Relaxed surfaces of Cu4AuPdSb (I4/mmm)

Miller indices refer to the conventional cell with roughly a = 3.9 Å, c = 27.4 Å. A slab's termination, or an adsorbate's site, needn't be the most stable one. Unless it was free, the lattice is the bulk crystal's, which may come from another functional.

A (001) slab (2 Au, 8 Cu, 2 Pd and 2 Sb atoms), relaxed in RPBE:
14
Lattice="3.9366 0 0 0 3.9366 0 0 0 25.9759" pbc="T T F"
Sb 0 0 7.206
Pd 1.968 1.968 7.48
Cu 1.968 0 9.322
Cu 0 1.968 9.322
Cu 0 0 11.154
Au 1.968 1.968 11.162
Cu 1.968 0 12.988
Cu 0 1.968 12.988
Cu 0 0 14.822
Au 1.968 1.968 14.814
Cu 1.968 0 16.654
Cu 0 1.968 16.654
Pd 1.968 1.968 18.496
Sb 0 0 18.77

A (001) slab with S added as an adsorbate (8 Au, 32 Cu, 8 Pd, 1 S and 8 Sb atoms), relaxed in RPBE with the first 32 atoms held:
57
Lattice="7.8731 0 0 0 7.8731 0 0 0 25.9759" pbc="T T F"
Sb 0 0 5.956
Sb 3.937 0 5.956
Sb 0 3.937 5.956
Sb 3.937 3.937 5.956
Pd 1.968 1.968 6.23
Pd 5.905 1.968 6.23
Pd 1.968 5.905 6.23
Pd 5.905 5.905 6.23
Cu 1.968 0 8.072
Cu 5.905 0 8.072
Cu 0 1.968 8.072
Cu 3.937 1.968 8.072
Cu 1.968 3.937 8.072
Cu 5.905 3.937 8.072
Cu 0 5.905 8.072
Cu 3.937 5.905 8.072
Cu 0 0 9.904
Cu 3.937 0 9.904
Au 1.968 1.968 9.912
Au 5.905 1.968 9.912
Cu 0 3.937 9.904
Cu 3.937 3.937 9.904
Au 1.968 5.905 9.912
Au 5.905 5.905 9.912
Cu 1.968 0 11.738
Cu 5.905 0 11.738
Cu 0 1.968 11.738
Cu 3.937 1.968 11.738
Cu 1.968 3.937 11.738
Cu 5.905 3.937 11.738
Cu 0 5.905 11.738
Cu 3.937 5.905 11.738
Cu 0.009 0.014 13.534
Cu 3.922 3.928 13.534
Au 5.927 1.948 13.578
Au 1.947 1.99 13.57
Cu 7.872 3.938 13.595
Au 1.989 5.883 13.578
Au 5.893 5.917 13.565
Cu 3.938 7.872 13.555
Cu 5.782 3.938 15.319
Cu 7.871 6.028 15.319
Cu 2.002 0.016 15.361
Cu 3.921 1.934 15.361
Cu 0.041 1.887 15.476
Cu 2.049 3.896 15.476
Cu 3.946 5.921 15.463
Cu 5.889 7.863 15.463
Pd 5.793 2.139 17.232
Pd 1.798 6.017 17.232
Pd 6.16 5.65 17.303
Pd 2.301 1.636 17.427
Sb 0.183 3.753 17.502
Sb 7.749 0.112 17.639
Sb 3.824 4.061 17.639
Sb 4.197 7.613 17.654
S 1.272 2.664 19.398

A (001) slab with S added as an adsorbate (8 Au, 32 Cu, 8 Pd, 1 S and 8 Sb atoms), relaxed in RPBE with the first 32 atoms held:
57
Lattice="7.8731 0 0 0 7.8731 0 0 0 25.9759" pbc="T T F"
Sb 0 0 5.956
Sb 3.937 0 5.956
Sb 0 3.937 5.956
Sb 3.937 3.937 5.956
Pd 1.968 1.968 6.23
Pd 5.905 1.968 6.23
Pd 1.968 5.905 6.23
Pd 5.905 5.905 6.23
Cu 1.968 0 8.072
Cu 5.905 0 8.072
Cu 0 1.968 8.072
Cu 3.937 1.968 8.072
Cu 1.968 3.937 8.072
Cu 5.905 3.937 8.072
Cu 0 5.905 8.072
Cu 3.937 5.905 8.072
Cu 0 0 9.904
Cu 3.937 0 9.904
Au 1.968 1.968 9.912
Au 5.905 1.968 9.912
Cu 0 3.937 9.904
Cu 3.937 3.937 9.904
Au 1.968 5.905 9.912
Au 5.905 5.905 9.912
Cu 1.968 0 11.738
Cu 5.905 0 11.738
Cu 0 1.968 11.738
Cu 3.937 1.968 11.738
Cu 1.968 3.937 11.738
Cu 5.905 3.937 11.738
Cu 0 5.905 11.738
Cu 3.937 5.905 11.738
Cu 3.937 0.003 13.522
Cu 0 7.848 13.535
Au 1.964 1.995 13.578
Au 5.909 1.995 13.578
Cu 0 3.917 13.578
Cu 3.937 3.948 13.577
Au 1.998 5.882 13.571
Au 5.875 5.882 13.571
Cu 0 5.871 15.328
Cu 2.025 7.85 15.318
Cu 5.849 7.85 15.318
Cu 0 1.827 15.387
Cu 3.937 1.997 15.382
Cu 2.011 3.988 15.5
Cu 5.862 3.988 15.5
Cu 3.937 5.876 15.571
Pd 1.99 1.8 17.228
Pd 5.883 1.8 17.228
Sb 0 3.876 17.367
Pd 1.592 6.345 17.421
Pd 6.281 6.345 17.421
Sb 3.937 3.869 17.492
Sb 3.937 7.767 17.524
Sb 0 0.577 18.62
S 0 5.979 19.276

A (001) slab with S added as an adsorbate (8 Au, 32 Cu, 8 Pd, 1 S and 8 Sb atoms), relaxed in RPBE with the first 32 atoms held:
57
Lattice="7.8731 0 0 0 7.8731 0 0 0 25.9759" pbc="T T F"
Sb 0 0 5.956
Sb 3.937 0 5.956
Sb 0 3.937 5.956
Sb 3.937 3.937 5.956
Pd 1.968 1.968 6.23
Pd 5.905 1.968 6.23
Pd 1.968 5.905 6.23
Pd 5.905 5.905 6.23
Cu 1.968 0 8.072
Cu 5.905 0 8.072
Cu 0 1.968 8.072
Cu 3.937 1.968 8.072
Cu 1.968 3.937 8.072
Cu 5.905 3.937 8.072
Cu 0 5.905 8.072
Cu 3.937 5.905 8.072
Cu 0 0 9.904
Cu 3.937 0 9.904
Au 1.968 1.968 9.912
Au 5.905 1.968 9.912
Cu 0 3.937 9.904
Cu 3.937 3.937 9.904
Au 1.968 5.905 9.912
Au 5.905 5.905 9.912
Cu 1.968 0 11.738
Cu 5.905 0 11.738
Cu 0 1.968 11.738
Cu 3.937 1.968 11.738
Cu 1.968 3.937 11.738
Cu 5.905 3.937 11.738
Cu 0 5.905 11.738
Cu 3.937 5.905 11.738
Cu 0 0.008 13.554
Cu 3.937 0.01 13.558
Au 1.992 1.968 13.581
Au 5.881 1.968 13.581
Cu 0 3.929 13.554
Cu 3.937 3.927 13.558
Au 1.953 5.905 13.561
Au 5.92 5.905 13.561
Cu 0 1.968 15.341
Cu 3.937 5.905 15.283
Cu 1.968 0.011 15.432
Cu 5.905 0.011 15.432
Cu 1.968 3.926 15.432
Cu 5.905 3.926 15.432
Cu 0 5.905 15.383
Cu 3.937 1.968 15.498
Pd 2.228 5.905 17.241
Pd 5.645 5.905 17.241
Pd 1.746 1.968 17.349
Pd 6.127 1.968 17.349
Sb 3.937 0.186 17.582
Sb 3.937 3.751 17.582
Sb 0 4.211 17.659
Sb 0 7.599 17.659
S 0 1.968 19.164

A (001) slab with S added as an adsorbate (8 Au, 32 Cu, 8 Pd, 1 S and 8 Sb atoms), relaxed in RPBE with the first 32 atoms held:
57
Lattice="7.8731 0 0 0 7.8731 0 0 0 25.9759" pbc="T T F"
Sb 0 0 5.956
Sb 3.937 0 5.956
Sb 0 3.937 5.956
Sb 3.937 3.937 5.956
Pd 1.968 1.968 6.23
Pd 5.905 1.968 6.23
Pd 1.968 5.905 6.23
Pd 5.905 5.905 6.23
Cu 1.968 0 8.072
Cu 5.905 0 8.072
Cu 0 1.968 8.072
Cu 3.937 1.968 8.072
Cu 1.968 3.937 8.072
Cu 5.905 3.937 8.072
Cu 0 5.905 8.072
Cu 3.937 5.905 8.072
Cu 0 0 9.904
Cu 3.937 0 9.904
Au 1.968 1.968 9.912
Au 5.905 1.968 9.912
Cu 0 3.937 9.904
Cu 3.937 3.937 9.904
Au 1.968 5.905 9.912
Au 5.905 5.905 9.912
Cu 1.968 0 11.738
Cu 5.905 0 11.738
Cu 0 1.968 11.738
Cu 3.937 1.968 11.738
Cu 1.968 3.937 11.738
Cu 5.905 3.937 11.738
Cu 0 5.905 11.738
Cu 3.937 5.905 11.738
Cu 3.937 0 13.526
Cu 0 3.937 13.526
Cu 0 0 13.578
Au 1.984 1.984 13.574
Au 5.889 1.984 13.574
Cu 3.937 3.937 13.587
Au 1.984 5.889 13.574
Au 5.889 5.889 13.574
Cu 2.039 0 15.332
Cu 5.834 0 15.332
Cu 0 2.039 15.332
Cu 0 5.834 15.332
Cu 3.937 1.998 15.483
Cu 1.998 3.937 15.483
Cu 5.875 3.937 15.483
Cu 3.937 5.875 15.483
Pd 1.788 1.788 17.252
Pd 6.085 1.788 17.252
Pd 1.788 6.085 17.252
Pd 6.085 6.085 17.252
Sb 3.937 0 17.509
Sb 0 3.937 17.509
Sb 3.937 3.937 17.49
Sb 0 0 18.292
S 0 0 20.576

A (001) slab (8 Au, 32 Cu, 8 Pd and 8 Sb atoms), relaxed in RPBE with the first 32 atoms held:
56
Lattice="7.8731 0 0 0 7.8731 0 0 0 25.9759" pbc="T T F"
Sb 0 0 5.956
Sb 3.937 0 5.956
Sb 0 3.937 5.956
Sb 3.937 3.937 5.956
Pd 1.968 1.968 6.23
Pd 5.905 1.968 6.23
Pd 1.968 5.905 6.23
Pd 5.905 5.905 6.23
Cu 1.968 0 8.072
Cu 5.905 0 8.072
Cu 0 1.968 8.072
Cu 3.937 1.968 8.072
Cu 1.968 3.937 8.072
Cu 5.905 3.937 8.072
Cu 0 5.905 8.072
Cu 3.937 5.905 8.072
Cu 0 0 9.904
Cu 3.937 0 9.904
Au 1.968 1.968 9.912
Au 5.905 1.968 9.912
Cu 0 3.937 9.904
Cu 3.937 3.937 9.904
Au 1.968 5.905 9.912
Au 5.905 5.905 9.912
Cu 1.968 0 11.738
Cu 5.905 0 11.738
Cu 0 1.968 11.738
Cu 3.937 1.968 11.738
Cu 1.968 3.937 11.738
Cu 5.905 3.937 11.738
Cu 0 5.905 11.738
Cu 3.937 5.905 11.738
Cu 0 0 13.568
Cu 3.937 0.001 13.569
Au 1.969 1.968 13.567
Au 5.904 1.968 13.567
Cu 0 3.937 13.568
Cu 3.937 3.936 13.568
Au 1.967 5.905 13.567
Au 5.906 5.905 13.567
Cu 1.968 0 15.405
Cu 5.905 0 15.405
Cu 0 1.966 15.402
Cu 3.937 1.969 15.407
Cu 1.968 3.937 15.404
Cu 5.905 3.937 15.404
Cu 0 5.907 15.408
Cu 3.937 5.905 15.401
Pd 1.96 1.969 17.246
Pd 5.913 1.969 17.246
Pd 1.975 5.904 17.247
Pd 5.898 5.904 17.247
Sb 3.937 0.007 17.528
Sb 0 3.944 17.531
Sb 3.937 3.93 17.53
Sb 0 7.867 17.533
